Relaxed structures: P6222 TaGe2(0001) on Fm-3m Cu(100)

3 cells of TaGe2(0001) on 10 of Cu(100), with [11-20] along [011]; the film is strained by +2.0% and −1.8% in the plane and +0.2% along its normal. The learned potential PET-MAD placed the film on the substrate, for up to three pairs of terminations. DFT then relaxed up to 6 Å on each side of the interface, with the rest of the substrate held and the rest of the film rigid, and the same atoms of each slab alone.

The interface (70 Cu, 36 Ge and 18 Ta atoms), relaxed in r2SCAN+rVV10:
124
Lattice="-5.0479 0 0 -2.5239 -12.6197 0 0 0 38.4" pbc="T T F"
Cu -5.048 -10.097 7.227
Cu -2.524 -10.097 7.227
Cu -5.048 -7.573 7.227
Cu -2.524 -7.573 7.227
Cu -5.048 -5.049 7.227
Cu -2.524 -5.049 7.227
Cu -5.048 -2.525 7.227
Cu -2.524 -2.525 7.227
Cu -2.524 -0.001 7.227
Cu 0 -0.001 7.227
Cu -6.311 -11.359 8.945
Cu -3.787 -11.359 8.945
Cu -6.311 -8.835 8.945
Cu -3.787 -8.835 8.945
Cu -3.787 -6.311 8.945
Cu -1.263 -6.311 8.945
Cu -3.787 -3.787 8.945
Cu -1.263 -3.787 8.945
Cu -3.787 -1.263 8.945
Cu -1.263 -1.263 8.945
Cu -5.047 -10.095 10.723
Cu -2.523 -10.095 10.723
Cu -5.047 -7.571 10.723
Cu -2.523 -7.571 10.723
Cu -5.047 -5.047 10.723
Cu -2.523 -5.047 10.723
Cu -5.047 -2.523 10.723
Cu -2.523 -2.523 10.723
Cu -5.047 0.001 10.723
Cu -2.523 0.001 10.723
Cu -6.31 -11.358 12.477
Cu -3.786 -11.358 12.477
Cu -6.31 -8.834 12.477
Cu -3.786 -8.834 12.477
Cu -3.786 -6.31 12.477
Cu -1.262 -6.31 12.477
Cu -3.786 -3.786 12.477
Cu -1.262 -3.786 12.477
Cu -3.786 -1.262 12.477
Cu -1.262 -1.262 12.477
Cu -5.046 -12.613 14.248
Cu -2.524 -10.096 14.241
Cu -5.05 -7.58 14.248
Cu -2.513 -7.573 14.25
Cu -0.012 0.001 14.25
Cu -5.048 -10.096 14.253
Cu -5.048 -5.031 14.251
Cu -2.522 -5.04 14.256
Cu -5.052 -2.533 14.256
Cu -2.526 -2.541 14.251
Cu -6.326 -11.342 16.008
Cu -3.782 -11.342 16.045
Cu -3.771 -8.851 16.009
Cu -6.314 -8.85 16.045
Cu -6.294 -6.292 16.016
Cu -3.785 -6.311 15.988
Cu -3.79 -1.262 15.988
Cu -1.279 -1.28 16.017
Cu -3.789 -3.786 16.068
Cu -1.264 -3.786 16.068
Cu -2.502 -7.545 17.743
Cu -0.022 -0.023 17.745
Cu -5.061 -12.584 17.751
Cu -5.051 -10.1 17.837
Cu -5.035 -7.615 17.756
Cu -2.549 -5.038 17.812
Cu -5.03 -2.533 17.813
Cu -2.527 -10.093 17.917
Cu -5.012 -5.123 17.861
Cu -2.567 -2.453 17.861
Ge -3.765 -6.56 19.706
Ge -3.816 -1.018 19.707
Ge -6.305 -10.907 19.825
Ge -3.805 -9.293 19.827
Ge -1.281 -5.159 19.896
Ge -1.253 -2.423 19.897
Ta -3.791 -12.138 20.057
Ta -6.319 -8.06 20.057
Ta -3.793 -3.789 20.071
Ta -5.055 -10.101 22.137
Ge -2.47 -11.507 22.189
Ge -2.591 -8.694 22.19
Ge -5 -7.296 22.168
Ta -2.555 -5.904 22.151
Ge -5.11 -4.496 22.195
Ge -2.474 -3.085 22.195
Ta -5.029 -1.678 22.151
Ge -2.585 -0.285 22.168
Ge -5.067 -11.517 24.417
Ge -5.043 -8.683 24.416
Ge -2.55 -7.307 24.429
Ge -2.515 -4.481 24.429
Ge -5.071 -3.099 24.429
Ge -5.036 -0.274 24.428
Ta -2.53 -10.1 24.47
Ta -5.06 -5.896 24.468
Ta -2.524 -1.685 24.468
Ta -3.792 -12.204 26.685
Ge -6.319 -10.82 26.689
Ge -3.792 -9.382 26.686
Ta -6.316 -7.997 26.685
Ge -3.795 -6.613 26.689
Ge -1.268 -5.176 26.686
Ta -3.792 -3.791 26.685
Ge -1.271 -2.406 26.689
Ge -3.792 -0.969 26.686
Ge -2.506 -11.546 28.928
Ta -5.052 -10.102 28.892
Ge -2.548 -8.658 28.925
Ge -5.03 -7.339 28.928
Ta -2.529 -5.896 28.892
Ge -5.072 -4.451 28.925
Ge -2.506 -3.133 28.928
Ta -5.052 -1.689 28.892
Ge -2.548 -0.244 28.925
Ta -2.529 -10.099 31.032
Ta -5.053 -5.892 31.032
Ta -2.529 -1.686 31.032
Ge -5.019 -11.459 31.269
Ge -5.091 -8.73 31.269
Ge -2.495 -7.252 31.269
Ge -2.567 -4.524 31.269
Ge -5.019 -3.046 31.269
Ge -5.091 -0.317 31.269

The strained slab of P6222 TaGe2(0001) alone (36 Ge and 18 Ta atoms), relaxed in r2SCAN+rVV10:
54
Lattice="-5.0479 0 0 -2.5239 -12.6197 0 0 0 25.6" pbc="T T F"
Ge -6.176 -10.74 6.927
Ge -3.937 -9.471 6.931
Ge -3.652 -6.534 6.927
Ge -1.413 -5.264 6.931
Ge -1.128 -2.327 6.927
Ge -3.937 -1.058 6.931
Ta -3.796 -12.211 7.309
Ta -6.32 -8.004 7.309
Ta -3.796 -3.798 7.309
Ge -2.446 -11.489 9.347
Ge -2.625 -8.719 9.348
Ge -4.969 -7.282 9.347
Ge -5.149 -4.513 9.348
Ge -2.446 -3.076 9.347
Ge -2.625 -0.306 9.348
Ta -5.061 -10.104 9.427
Ta -2.537 -5.897 9.427
Ta -5.061 -1.691 9.427
Ge -5.071 -11.535 11.644
Ge -5.046 -8.672 11.643
Ge -2.547 -7.329 11.644
Ge -2.522 -4.466 11.643
Ge -5.07 -3.122 11.644
Ge -5.046 -0.259 11.643
Ta -2.533 -10.104 11.681
Ta -5.057 -5.898 11.681
Ta -2.533 -1.691 11.681
Ta -3.796 -12.208 13.91
Ge -6.323 -10.824 13.914
Ge -3.796 -9.386 13.911
Ta -6.32 -8.002 13.91
Ge -3.799 -6.617 13.914
Ge -1.272 -5.18 13.911
Ta -3.796 -3.795 13.91
Ge -1.275 -2.411 13.914
Ge -3.796 -0.973 13.911
Ta -5.056 -10.106 16.117
Ge -2.551 -8.662 16.149
Ta -2.532 -5.9 16.117
Ge -5.075 -4.455 16.149
Ta -5.056 -1.693 16.117
Ge -2.551 -0.249 16.149
Ge -2.509 -11.55 16.153
Ge -5.033 -7.344 16.153
Ge -2.509 -3.137 16.153
Ta -2.533 -10.103 18.256
Ta -5.056 -5.896 18.256
Ta -2.533 -1.69 18.256
Ge -5.022 -11.463 18.494
Ge -5.094 -8.734 18.494
Ge -2.498 -7.257 18.494
Ge -2.57 -4.528 18.494
Ge -5.022 -3.05 18.494
Ge -5.094 -0.321 18.494
